Relaxed structures: Y4Ir3Au

In Y4Ir3Au, a fraction x of the Au atoms was replaced by Cu. Every composition used one cell of 16 atoms with 2 of these sites, and the atoms and the lattice relaxed.

Y4Ir3Au (P4/mmm), relaxed in r2SCAN (VASP):
{"group": "P4/mmm", "cell": {"a": 3.409, "c": 14.267}, "sites": [["Au", "1d", 0.5, 0.5, 0.5], ["Ir", "1c", 0.5, 0.5, 0], ["Ir", "2h", 0.5, 0.5, 0.2447], ["Y", "2g", 0, 0, 0.121], ["Y", "2g", 0, 0, 0.362]]}

Y4Ir3Au (P4/mmm), relaxed in PBEsol (VASP):
{"group": "P4/mmm", "cell": {"a": 3.383, "c": 14.063}, "sites": [["Au", "1d", 0.5, 0.5, 0.5], ["Ir", "1c", 0.5, 0.5, 0], ["Ir", "2h", 0.5, 0.5, 0.2444], ["Y", "2g", 0, 0, 0.121], ["Y", "2g", 0, 0, 0.362]]}

Y4Ir3Au (P4/mmm), relaxed in BEEF-vdW (VASP):
{"group": "P4/mmm", "cell": {"a": 3.45, "c": 14.27}, "sites": [["Au", "1d", 0.5, 0.5, 0.5], ["Ir", "1c", 0.5, 0.5, 0], ["Ir", "2h", 0.5, 0.5, 0.2442], ["Y", "2g", 0, 0, 0.1206], ["Y", "2g", 0, 0, 0.3605]]}

Y8Ir6CuAu (I4/mmm), relaxed in PBEsol (VASP):
{"group": "I4/mmm", "cell": {"a": 4.774, "c": 27.937}, "sites": [["Au", "2a", 0, 0, 0], ["Cu", "2b", 0, 0, 0.5], ["Ir", "4e", 0, 0, 0.1273], ["Ir", "4e", 0, 0, 0.2501], ["Ir", "4e", 0, 0, 0.374], ["Y", "8g", 0, 0.5, 0.0674], ["Y", "8g", 0, 0.5, 0.1889]]}

Y8Ir6CuAu (I4/mmm), relaxed in BEEF-vdW (VASP):
{"group": "I4/mmm", "cell": {"a": 4.867, "c": 28.359}, "sites": [["Au", "2a", 0, 0, 0], ["Cu", "2b", 0, 0, 0.5], ["Ir", "4e", 0, 0, 0.1275], ["Ir", "4e", 0, 0, 0.2501], ["Ir", "4e", 0, 0, 0.3738], ["Y", "8g", 0, 0.5, 0.0682], ["Y", "8g", 0, 0.5, 0.1891]]}

Y4Ir3Cu (P4/mmm), relaxed in r2SCAN (VASP):
{"group": "P4/mmm", "cell": {"a": 3.396, "c": 14.02}, "sites": [["Cu", "1d", 0.5, 0.5, 0.5], ["Ir", "1c", 0.5, 0.5, 0], ["Ir", "2h", 0.5, 0.5, 0.2496], ["Y", "2g", 0, 0, 0.1237], ["Y", "2g", 0, 0, 0.3695]]}

Y4Ir3Cu (P4/mmm), relaxed in PBEsol (VASP):
{"group": "P4/mmm", "cell": {"a": 3.368, "c": 13.836}, "sites": [["Cu", "1d", 0.5, 0.5, 0.5], ["Ir", "1c", 0.5, 0.5, 0], ["Ir", "2h", 0.5, 0.5, 0.2496], ["Y", "2g", 0, 0, 0.1237], ["Y", "2g", 0, 0, 0.3695]]}

Y4Ir3Cu (P4/mmm), relaxed in BEEF-vdW (VASP):
{"group": "P4/mmm", "cell": {"a": 3.433, "c": 14.036}, "sites": [["Cu", "1d", 0.5, 0.5, 0.5], ["Ir", "1c", 0.5, 0.5, 0], ["Ir", "2h", 0.5, 0.5, 0.2493], ["Y", "2g", 0, 0, 0.1234], ["Y", "2g", 0, 0, 0.3683]]}
